Relaxed point defects in NaTi2As3O12 (R-3c)

Each is one defect in a periodic cell, named by the atoms that it adds and removes. Nearby atoms may have rearranged, and its site needn't be the most stable one. Unless it was free, the lattice is the bulk crystal's, which may come from another functional.

One O vacancy (As18Na6O71Ti12), relaxed in r2SCAN:
107
Lattice="-8.8891 5.1321 -7.3893 4.4445 -2.5661 14.7786 4.4445 12.8303 14.7786" pbc="T T T"
O -7.284 5 -3.208
O -5.322 6.486 -1.877
O -5.385 3.761 -1.806
As -6.328 5.148 -1.834
Ti -4.44 2.587 -0.529
O -3.773 4.073 0.477
O -5.996 7.89 1.843
O -5.958 12.622 1.83
As -3.118 4.75 1.871
O -1.467 4.896 1.863
O -3.807 6.291 1.972
Ti -4.629 7.69 3.04
O -3.525 3.841 3.227
O -0.684 1.441 4.18
O -5.219 6.389 4.245
O -5.041 9.097 4.216
As -2.076 7.724 5.25
O -0.951 9.046 5.444
As -1.28 2.227 5.54
O -2.951 2.329 5.526
O -0.607 3.755 5.517
O -0.997 6.381 5.591
O -4.958 11.397 5.559
Ti -0.079 5.242 6.749
O -2.906 7.893 6.811
O 1.626 0.193 6.938
O -0.911 1.354 6.929
Ti -4.442 12.826 6.868
Na -0.06 10.206 7.389
Na -4.436 17.941 7.402
O 0.973 3.82 7.744
O 0.665 6.609 7.846
O -3.507 11.502 7.85
Ti -0.01 0.011 7.923
O -1.577 4.933 7.878
O -3.846 14.246 7.954
As 1.183 2.969 9.144
O 0.54 1.431 9.22
As -2.546 5.122 9.234
O -3.44 6.533 9.194
As 1.262 7.365 9.218
O 0.578 8.891 9.238
O -3.871 9.112 9.213
As -3.163 10.626 9.242
O -1.508 15.167 9.178
O -3.535 3.775 9.263
O -1.498 10.487 9.271
As -3.176 15.023 9.299
O -3.851 16.558 9.276
O 0.697 3.736 10.548
Ti 0.007 10.276 10.541
O -1.622 5.248 10.634
O 0.873 6.502 10.606
Na -0.022 15.396 11.086
O -0.904 8.944 11.543
O 1.614 10.121 11.549
Ti -0.008 5.162 11.612
O -0.669 11.731 11.571
O 1.535 4.951 12.841
O 3.866 -1.186 12.924
O 1.522 0.261 12.942
O -0.594 6.537 12.916
As -1.301 8.058 12.915
As 2.549 10.241 12.938
O 3.51 11.61 12.931
As -1.265 12.486 12.948
As 3.193 0.342 12.983
As 3.194 4.766 12.95
O 3.498 8.863 12.967
O -0.554 14.002 12.971
O 3.433 3.873 14.345
O -0.726 8.814 14.299
O 1.596 10.358 14.317
O -0.896 11.594 14.324
O 3.779 1.058 14.374
Na 0.12 5.089 14.742
O 2.791 7.459 15.23
Ti 4.537 2.582 15.275
Ti -0.014 10.248 15.32
O 0.94 14.102 15.266
O -1.58 15.265 15.274
As 1.915 7.685 16.645
O 0.865 8.983 16.589
O 0.596 11.642 16.596
As 1.276 13.173 16.629
O 2.943 13.033 16.658
O 1.042 6.247 16.824
Ti 4.446 12.825 17.937
O 5.115 6.253 17.994
O 2.889 7.942 17.978
O 0.649 13.901 18.009
O 5.437 9.043 18.097
Na 4.475 2.54 18.437
Na 0.009 10.262 18.479
O 3.519 11.482 18.923
Ti -0.007 15.371 19.027
Ti 4.436 7.662 19.083
O 5.92 2.816 20.286
O 5.956 7.472 20.339
O 3.85 9.091 20.343
As 3.173 10.616 20.319
O 1.502 10.524 20.38
O 3.807 11.402 21.665
O 5.365 8.918 24.035
As 6.335 10.28 24.027
O 5.397 11.666 23.993
O 7.269 10.403 25.418
